Relaxed structures from a DFT study of a free-standing (011) film of 8 cation layers cut from polar orthorhombic (Pca21) Hf0.5Zr0.5O2; polar axis c, Hf and Zr in alternate planes, 1×2 cell, with 1 × (F⁻ added on the positive face and O replaced by F on the negative face) per 75 Å² cell

They can include metastable forms, forms that only their symmetry keeps from distorting, and reference structures, such as a clean host or a free molecule. Many lattices were held, and may come from another functional. Learned potentials proposed many of the starting structures, and made any amorphous part.

A film (2 F, 16 Hf, 63 O and 16 Zr atoms), relaxed in r2SCAN+rVV10:
97
Lattice="5.2481 0 0 0.0364 14.2837 0 0 0 30.4" pbc="T T F"
F 0.114 13.963 6.979
O 1.506 1.805 8.725
Hf 0.255 0.137 8.826
O 4.231 1.818 8.791
O 4.171 8.548 8.848
O 1.466 5.187 8.893
O 4.224 5.189 8.949
O 1.427 8.727 8.939
O 3.65 11.459 9.089
O 0.942 12.345 9.145
Zr 0.285 3.48 9.184
Hf 0.307 6.983 9.22
Zr 0.135 10.375 9.281
Hf 2.862 1.652 10.321
O 4.087 14.074 10.297
Zr 2.574 12.366 10.438
Zr 2.889 5.228 10.474
Hf 2.904 8.681 10.477
O 1.446 0.099 10.607
O 1.734 6.968 10.706
O 4.235 3.327 10.792
O 1.622 3.383 10.821
O 4.347 6.948 10.801
O 1.726 10.439 10.921
O 4.49 9.92 11.016
O 3.883 12.259 12.202
Zr 5.137 14.127 12.219
O 3.351 1.215 12.353
O 1.271 12.527 12.439
O 3.687 5.181 12.464
Hf 0.041 3.577 12.582
O 1.055 5.312 12.627
Hf 0.201 10.724 12.608
O 3.282 8.239 12.66
O 0.692 1.602 12.84
Zr 5.077 7.007 12.817
O 0.728 8.774 13.015
Hf 2.804 12.351 14.038
Zr 2.433 1.693 14.14
O 3.971 3.341 14.109
O 4.081 10.515 14.146
Hf 2.59 5.225 14.196
O 4.479 13.695 14.188
O 1.353 3.525 14.328
O 1.483 10.758 14.315
Zr 2.435 8.848 14.364
O 4.209 6.564 14.616
O 1.541 6.918 14.661
O 1.841 14.049 14.65
O 3.716 1.525 15.814
Hf 0.105 14.213 15.941
Zr 4.977 3.364 15.992
O 3.298 11.955 16.022
O 1.093 1.733 16.084
O 3.17 4.602 16.127
O 3.66 8.746 16.11
Zr 4.987 10.569 16.101
O 1.048 8.962 16.225
Hf 0.063 7.141 16.324
O 0.679 12.313 16.488
O 0.543 5.091 16.582
O 3.992 14.052 17.528
Hf 2.645 1.565 17.633
O 1.696 7.002 17.705
Zr 2.407 12.307 17.783
O 4.29 2.891 17.929
Zr 2.301 5.063 17.856
O 1.356 14.231 17.921
O 4.231 7.125 18.033
Hf 2.691 8.78 18.021
O 4.213 10.439 18.027
O 1.637 10.528 18.347
O 1.617 3.143 18.395
Zr 4.985 14.035 19.314
O 3.58 5.035 19.536
O 3.27 1.159 19.613
O 0.896 5.174 19.631
O 3.412 12.675 19.572
Hf 5.057 3.342 19.839
O 0.959 8.522 19.781
Hf 5.23 10.399 19.925
O 0.817 12.428 19.926
Zr 4.928 6.899 20.022
O 3.63 8.763 19.962
O 0.516 1.353 20.264
Hf 2.334 5.053 21.161
Zr 2.298 1.631 21.268
Hf 2.485 12.158 21.273
O 3.641 3.255 21.355
O 1.466 10.381 21.424
O 4.071 11.036 21.448
O 1.143 3.432 21.513
O 3.63 6.669 21.541
O 1.131 6.718 21.619
Zr 2.292 8.432 21.558
O 2.496 14.059 22.031
F 2.629 8.738 23.421

A film (2 F, 16 Hf, 63 O and 16 Zr atoms), relaxed in r2SCAN+rVV10:
97
Lattice="5.2481 0 0 0.0364 14.2837 0 0 0 29" pbc="T T F"
F 0.12 13.956 6.989
O 1.515 1.795 8.73
Hf 0.264 0.134 8.836
O 4.236 1.81 8.789
O 4.176 8.551 8.836
O 1.465 5.186 8.892
O 4.222 5.165 8.95
O 1.429 8.723 8.931
O 3.662 11.482 9.08
O 0.955 12.344 9.149
Zr 0.29 3.465 9.187
Hf 0.311 6.973 9.203
Zr 0.139 10.383 9.27
Hf 2.875 1.647 10.332
O 4.103 14.078 10.316
Zr 2.586 12.373 10.443
Zr 2.89 5.213 10.478
Hf 2.908 8.676 10.458
O 1.461 0.094 10.616
O 1.717 6.967 10.711
O 4.263 3.302 10.802
O 1.643 3.374 10.816
O 4.337 6.935 10.773
O 1.729 10.443 10.915
O 4.481 9.939 11.001
O 3.885 12.284 12.219
Zr 5.14 14.14 12.25
O 3.366 1.224 12.378
O 3.716 5.15 12.448
O 1.278 12.541 12.457
Hf 0.065 3.556 12.603
O 1.093 5.288 12.618
O 3.303 8.219 12.615
Hf 0.2 10.744 12.588
Zr 5.12 6.977 12.758
O 0.723 1.589 12.866
O 0.724 8.777 12.992
O 4.074 10.538 14.112
Hf 2.811 12.373 14.065
Zr 2.463 1.683 14.189
O 4.019 3.33 14.15
Hf 2.637 5.199 14.205
O 4.47 13.725 14.236
O 1.399 3.511 14.333
Zr 2.444 8.869 14.275
O 1.466 10.778 14.312
O 4.307 6.474 14.553
O 1.632 6.917 14.647
O 1.838 14.051 14.717
O 3.724 1.542 15.894
O 3.76 8.696 15.935
Zr 5.051 10.569 16.049
Hf 0.09 14.262 16.02
O 1.11 1.766 16.128
Zr 5.01 3.395 16.053
O 1.131 8.945 16.147
O 3.297 11.899 16.053
O 3.223 4.621 16.162
Hf 0.081 7.115 16.267
O 0.65 12.331 16.513
O 0.653 5.113 16.55
O 3.983 14.051 17.629
Hf 2.643 1.629 17.717
Hf 2.708 8.786 17.73
O 4.072 6.906 17.838
O 1.515 7.101 17.832
Zr 2.381 12.387 17.778
O 1.296 0.002 17.936
Zr 2.379 5.237 17.877
O 4.345 2.904 18.004
O 4.375 10.164 17.956
O 1.742 10.51 18.274
O 1.712 3.262 18.431
O 3.68 12.293 19.459
Zr 4.989 14.064 19.455
O 3.594 5.129 19.624
O 3.202 1.042 19.679
O 0.918 5.269 19.681
O 3.283 8.421 19.678
Hf 5.195 10.66 19.848
O 1.083 12.471 19.758
Hf 5.09 3.454 19.882
Zr 4.879 6.954 20.046
O 0.647 8.743 19.968
O 0.515 1.488 20.205
Hf 2.338 5.171 21.212
Hf 2.596 12.245 21.212
Zr 2.233 1.664 21.304
O 3.637 3.265 21.336
Zr 2.245 8.717 21.278
O 3.807 10.489 21.336
O 1.342 10.624 21.52
F 4.508 13.368 21.452
O 1.155 3.537 21.582
O 3.674 6.795 21.647
O 1.188 6.901 21.583
O 2.131 14.077 22.011

A film (2 F, 16 Hf, 63 O and 16 Zr atoms), relaxed in r2SCAN+rVV10:
97
Lattice="5.2481 0 0 0.0364 14.2837 0 0 0 30.4" pbc="T T F"
F 0.073 13.964 7.009
O 4.525 5.216 8.351
O 1.466 1.852 8.706
Hf 0.222 0.192 8.839
O 4.201 1.848 8.814
O 4.103 8.552 8.82
O 1.369 8.677 8.862
Zr 0.159 3.597 9.079
O 1.588 5.231 9.138
Hf 0.131 6.929 9.104
O 3.603 11.399 9.142
O 0.891 12.339 9.181
Zr 0.085 10.333 9.283
Hf 2.804 1.725 10.297
O 4.031 14.088 10.298
Hf 2.781 8.639 10.411
Zr 2.522 12.379 10.438
O 1.412 0.137 10.619
O 4.001 6.745 10.616
O 4.08 3.568 10.697
O 1.449 3.297 10.913
Zr 2.459 5.249 10.926
O 1.309 7.13 10.87
O 1.662 10.391 10.912
O 4.453 9.779 11.029
O 3.876 12.222 12.179
Zr 5.126 14.122 12.197
O 3.415 1.371 12.314
O 1.256 12.501 12.401
Hf 5.247 3.503 12.557
O 3.74 5.154 12.595
O 1.099 5.281 12.561
Zr 5 7.032 12.58
O 3.208 8.142 12.597
Hf 0.178 10.676 12.584
O 0.698 1.557 12.903
O 0.662 8.719 13.14
Hf 2.796 12.326 14.015
O 4.047 10.469 14.112
Zr 2.473 1.699 14.151
O 4.031 3.309 14.184
O 4.476 13.684 14.159
O 1.403 3.53 14.295
Hf 2.689 5.21 14.348
O 1.459 10.748 14.29
Zr 2.44 8.825 14.36
O 4.385 6.557 14.542
O 1.863 14.029 14.619
O 1.739 6.897 14.822
O 3.767 1.493 15.823
Hf 0.138 14.198 15.912
Zr 5.082 3.34 16.033
O 3.315 11.927 15.99
O 1.163 1.707 16.061
O 3.697 8.724 16.097
Zr 5.008 10.561 16.063
O 3.308 4.612 16.205
O 1.082 8.958 16.213
Hf 0.094 7.123 16.284
O 0.673 5.086 16.545
O 0.709 12.296 16.463
O 4.036 14.003 17.515
Hf 2.702 1.557 17.64
O 1.609 7.045 17.817
Zr 2.451 12.298 17.766
O 4.419 2.79 17.946
Zr 2.372 5.16 17.891
O 1.402 14.216 17.902
O 4.157 6.975 17.967
Hf 2.707 8.788 17.976
O 4.252 10.431 17.993
O 1.674 10.52 18.339
O 1.729 3.168 18.351
Zr 5.031 14.023 19.295
O 3.312 1.11 19.614
O 3.645 4.97 19.554
O 0.959 5.146 19.634
O 3.48 12.618 19.565
O 0.922 8.55 19.825
Hf 5.127 3.315 19.85
O 3.62 8.73 19.886
Hf 5.238 10.415 19.918
O 0.866 12.426 19.924
Zr 4.973 6.885 19.97
O 0.583 1.332 20.253
Hf 2.396 5.033 21.169
Zr 2.36 1.6 21.276
Hf 2.526 12.137 21.266
O 3.712 3.208 21.366
O 1.487 10.387 21.418
O 1.213 3.407 21.519
O 3.692 6.668 21.499
Zr 2.321 8.433 21.523
O 4.085 10.97 21.46
O 1.191 6.698 21.582
O 2.552 14.029 22.039
F 2.658 8.71 23.391

A film (2 F, 16 Hf, 63 O and 16 Zr atoms), relaxed in r2SCAN+rVV10:
97
Lattice="5.2481 0 0 0.0364 14.2837 0 0 0 30.4" pbc="T T F"
F 5.174 6.76 7.022
O 4.056 1.604 8.686
O 4.04 8.897 8.74
O 1.354 1.732 8.795
O 1.35 8.924 8.789
Hf 0.124 7.286 8.854
O 0.96 12.477 8.979
Hf 0.178 0.105 9.062
O 3.646 11.731 9.147
Zr 0.018 3.391 9.233
O 3.533 4.372 9.184
O 0.871 5.264 9.161
Zr 0.033 10.515 9.265
Hf 2.793 1.679 10.364
O 3.951 6.938 10.35
Hf 2.762 8.77 10.383
O 4.042 14.098 10.467
Zr 2.453 5.348 10.559
Zr 2.511 12.455 10.56
O 1.354 0.107 10.716
O 1.326 7.255 10.675
O 1.643 3.345 10.938
O 1.616 10.533 10.863
O 4.466 2.727 10.979
O 4.402 9.928 11.001
O 3.841 5.126 12.229
O 3.8 12.227 12.246
Zr 5.03 7.06 12.35
Zr 5.052 14.182 12.394
O 3.196 1.048 12.477
O 1.229 5.413 12.47
O 3.225 8.155 12.511
O 1.191 12.522 12.481
Hf 0.144 3.618 12.575
Hf 0.137 10.704 12.622
O 0.686 8.724 13.018
O 0.611 1.593 13.069
O 3.993 3.381 14.059
Hf 2.773 5.268 14.097
O 4.022 10.446 14.117
Hf 2.743 12.326 14.096
Zr 2.428 1.74 14.201
O 1.401 3.64 14.292
O 4.474 6.506 14.348
Zr 2.439 8.802 14.326
O 1.429 10.722 14.303
O 4.481 13.57 14.284
O 1.861 14.036 14.729
O 1.805 6.877 14.798
O 3.781 1.539 15.795
Zr 5.027 3.402 15.954
O 3.714 8.666 16.034
O 3.255 11.827 16.04
Hf 0.148 14.239 15.97
O 1.156 1.787 16.076
O 3.277 4.693 16.071
Zr 5.011 10.528 16.063
Hf 0.114 7.088 16.208
O 1.087 8.928 16.151
O 0.652 12.295 16.505
O 0.622 5.074 16.597
O 3.991 14.024 17.5
Hf 2.699 1.586 17.628
O 1.672 7.021 17.716
Zr 2.398 5.136 17.821
Zr 2.391 12.31 17.778
O 4.371 2.874 17.894
O 4.229 7.019 17.944
O 1.362 14.253 17.881
Hf 2.76 8.746 17.959
O 4.324 10.311 17.983
O 1.724 10.489 18.325
O 1.721 3.165 18.391
Zr 5.013 14.017 19.284
O 3.658 5.003 19.515
O 3.49 12.599 19.529
O 3.302 1.107 19.578
O 0.978 5.169 19.6
Hf 5.138 3.345 19.8
O 0.978 8.509 19.788
O 3.658 8.712 19.902
Hf 0.034 10.375 19.891
O 0.891 12.411 19.855
Zr 4.982 6.876 19.963
O 0.56 1.334 20.227
Hf 2.401 5.028 21.133
Zr 2.346 1.608 21.237
Hf 2.55 12.12 21.239
O 3.701 3.212 21.309
O 1.525 10.367 21.388
O 4.135 10.998 21.425
O 1.202 3.414 21.488
O 3.695 6.648 21.498
Zr 2.341 8.397 21.52
O 1.189 6.685 21.587
O 2.556 14.028 21.987
F 2.695 8.72 23.378

A film (2 F, 16 Hf, 63 O and 16 Zr atoms), relaxed in r2SCAN+rVV10:
97
Lattice="5.2481 0 0 0.0364 14.2837 0 0 0 30.3" pbc="T T F"
F 0.078 13.967 6.983
O 4.528 5.213 8.31
O 1.467 1.856 8.685
Hf 0.222 0.197 8.813
O 4.199 1.85 8.787
O 4.099 8.547 8.784
O 1.364 8.674 8.825
Zr 0.157 3.599 9.055
O 1.583 5.229 9.12
Hf 0.125 6.923 9.07
O 3.599 11.395 9.108
Zr 0.082 10.33 9.246
O 0.888 12.338 9.153
Hf 2.806 1.729 10.274
O 4.03 14.091 10.269
Hf 2.775 8.633 10.371
Zr 2.523 12.382 10.404
O 1.41 0.139 10.594
O 3.99 6.737 10.58
O 4.08 3.569 10.672
O 1.297 7.136 10.84
O 1.449 3.293 10.896
Zr 2.446 5.246 10.916
O 1.659 10.386 10.88
O 4.448 9.771 10.993
O 3.879 12.227 12.137
Zr 5.13 14.126 12.172
O 3.426 1.368 12.294
O 1.265 12.501 12.366
Hf 5.246 3.504 12.542
O 1.079 5.291 12.532
Zr 4.99 7.022 12.537
Hf 0.174 10.681 12.535
O 3.722 5.145 12.577
O 3.196 8.134 12.562
O 0.703 1.55 12.89
O 0.645 8.715 13.127
O 4.026 10.482 14.049
Hf 2.797 12.328 13.979
Zr 2.485 1.715 14.135
O 4.497 13.64 14.142
O 4.053 3.315 14.178
O 1.42 3.54 14.253
Zr 2.436 8.84 14.308
O 1.428 10.766 14.262
Hf 2.715 5.2 14.369
O 4.428 6.519 14.503
O 1.879 14.022 14.604
O 1.797 6.912 14.849
O 3.798 1.486 15.787
Hf 0.158 14.211 15.883
O 1.187 1.723 16.002
Zr 5.111 3.362 16.044
O 3.756 8.738 15.992
Zr 5.018 10.56 15.98
O 3.289 11.868 15.977
O 3.308 4.551 16.215
Hf 0.089 7.147 16.244
O 1.134 8.99 16.192
O 0.703 5.126 16.509
O 0.706 12.281 16.486
O 4.018 13.971 17.461
Hf 2.713 1.599 17.599
Zr 2.457 12.31 17.747
O 3.992 6.888 17.762
O 1.401 14.251 17.817
O 4.496 2.694 17.942
Zr 2.381 5.295 17.886
O 1.42 7.149 17.941
Hf 2.732 8.752 17.864
O 4.311 10.332 17.954
O 1.775 3.209 18.291
O 1.759 10.521 18.427
Zr 5.049 14.125 19.211
O 3.691 4.968 19.468
O 3.267 1.014 19.553
O 1.02 5.168 19.606
O 3.696 12.497 19.57
Hf 5.227 3.377 19.809
O 3.351 8.356 19.768
Hf 5.171 10.66 19.846
O 1.006 12.557 19.813
Zr 5.044 6.893 20.029
O 0.602 8.791 20.088
O 0.619 1.364 20.215
Zr 2.415 1.637 21.242
Hf 2.53 5.096 21.151
Hf 2.499 12.212 21.209
O 3.812 3.131 21.277
O 3.725 10.587 21.284
O 1.501 6.849 21.378
Zr 2.246 8.85 21.438
O 1.322 3.433 21.481
O 4.081 6.3 21.615
O 1.213 10.722 21.566
O 2.618 14.038 22.03
F 2.6 8.689 23.317
